Relaxed surfaces of KIrPtAsSi (Imm2)

Miller indices refer to the conventional cell with roughly a = 4.1 Å, b = 4.1 Å, c = 13.2 Å. A slab's termination, or an adsorbate's site, needn't be the most stable one. Unless it was free, the lattice is the bulk crystal's, which may come from another functional.

A (001) slab with C added as an adsorbate (8 As, 1 C, 8 Ir, 8 K, 8 Pt and 8 Si atoms), relaxed in r2SCAN with the first 22 atoms held:
41
Lattice="-5.6372 5.6541 0 -5.671 -5.6541 0 0 0 29.117" pbc="T T F"
K -2.836 -2.827 6.921
K -2.819 2.827 6.921
As -5.663 -2.827 8.5
As -8.481 0 8.5
As -2.827 0 8.5
As -5.646 2.827 8.5
Pt -4.254 -4.242 9.991
Pt -7.071 -1.412 9.991
Ir -4.245 -1.414 9.962
Pt -1.417 -1.412 9.991
Ir -7.064 1.414 9.962
Pt -4.238 1.412 9.991
Ir -1.409 1.414 9.962
Ir -4.228 4.24 9.962
Si -2.836 -2.827 11.27
Si -5.654 0 11.27
Si 0 0 11.27
Si -2.819 2.827 11.27
K -5.663 -2.827 13.309
K -8.481 0 13.309
K -2.827 0 13.309
K -5.646 2.827 13.309
As -5.647 0.007 15.189
As -2.822 2.824 15.179
As -2.74 -2.731 15.373
As -0.105 -0.104 15.379
Ir -4.253 -4.24 16.573
Ir -7.069 -1.411 16.618
Ir -4.233 1.417 16.581
Pt -1.458 1.395 16.747
Pt -4.247 4.192 16.747
Pt -4.215 -1.36 16.767
Pt -7.01 1.444 16.767
Ir -1.416 -1.412 17.138
Si -5.656 -2.832 17.907
Si -8.487 0.007 17.907
Si -2.988 0.177 18.216
Si -5.469 2.666 18.216
C -4.2 1.449 18.837
K -5.588 -5.572 19.791
K -5.974 -0.319 19.943

A (001) slab with C added as an adsorbate (8 As, 1 C, 8 Ir, 8 K, 8 Pt and 8 Si atoms), relaxed in r2SCAN with the first 22 atoms held:
41
Lattice="-5.6372 5.6541 0 -5.671 -5.6541 0 0 0 29.117" pbc="T T F"
K -2.836 -2.827 6.921
K -2.819 2.827 6.921
As -5.663 -2.827 8.5
As -8.481 0 8.5
As -2.827 0 8.5
As -5.646 2.827 8.5
Pt -4.254 -4.242 9.991
Pt -7.071 -1.412 9.991
Ir -4.245 -1.414 9.962
Pt -1.417 -1.412 9.991
Ir -7.064 1.414 9.962
Pt -4.238 1.412 9.991
Ir -1.409 1.414 9.962
Ir -4.228 4.24 9.962
Si -2.836 -2.827 11.27
Si -5.654 0 11.27
Si 0 0 11.27
Si -2.819 2.827 11.27
K -5.663 -2.827 13.309
K -8.481 0 13.309
K -2.827 0 13.309
K -5.646 2.827 13.309
As -5.689 0.035 15.149
As -8.437 2.791 15.144
As -0.145 0.145 15.396
As -2.688 2.696 15.387
Pt -4.245 -1.414 16.456
Pt -4.228 4.241 16.568
Ir -4.268 -4.194 16.692
Ir -7.024 -1.427 16.702
Ir -1.464 -1.399 16.692
Pt -7.065 1.415 16.666
Ir -4.223 1.366 16.702
Pt -1.415 1.419 17.25
Si -8.492 -0.008 17.904
Si -5.637 2.838 17.904
Si -5.443 -2.614 18.172
Si -3.041 -0.219 18.172
C -4.205 -1.454 18.904
K -5.584 5.601 19.792
K -5.996 0.343 19.969

A (001) slab (8 As, 8 Ir, 8 K, 8 Pt and 8 Si atoms), relaxed in r2SCAN with the first 22 atoms held:
40
Lattice="-5.6372 5.6541 0 -5.671 -5.6541 0 0 0 29.117" pbc="T T F"
K -2.836 -2.827 6.921
K -2.819 2.827 6.921
As -5.663 -2.827 8.5
As -8.481 0 8.5
As -2.827 0 8.5
As -5.646 2.827 8.5
Pt -4.254 -4.242 9.991
Pt -7.071 -1.412 9.991
Ir -4.245 -1.414 9.962
Pt -1.417 -1.412 9.991
Ir -7.064 1.414 9.962
Pt -4.238 1.412 9.991
Ir -1.409 1.414 9.962
Ir -4.228 4.24 9.962
Si -2.836 -2.827 11.27
Si -5.654 0 11.27
Si 0 0 11.27
Si -2.819 2.827 11.27
K -5.663 -2.827 13.309
K -8.481 0 13.309
K -2.827 0 13.309
K -5.646 2.827 13.309
As -2.836 -2.827 15.263
As -5.655 -0.001 15.268
As -0.007 -0.007 15.27
As -2.825 2.821 15.261
Ir -4.256 -4.243 16.705
Ir -7.076 -1.418 16.705
Pt -4.245 -1.418 16.741
Ir -1.422 -1.418 16.722
Pt -7.068 1.413 16.741
Ir -4.239 1.411 16.719
Pt -1.417 1.411 16.742
Pt -4.231 4.233 16.742
Si -5.666 -2.831 18.032
Si -8.485 -0.003 18.032
Si -2.832 -0.002 18.045
Si -5.648 2.822 18.045
K -5.669 -0.015 19.778
K -0.001 -0.001 19.775
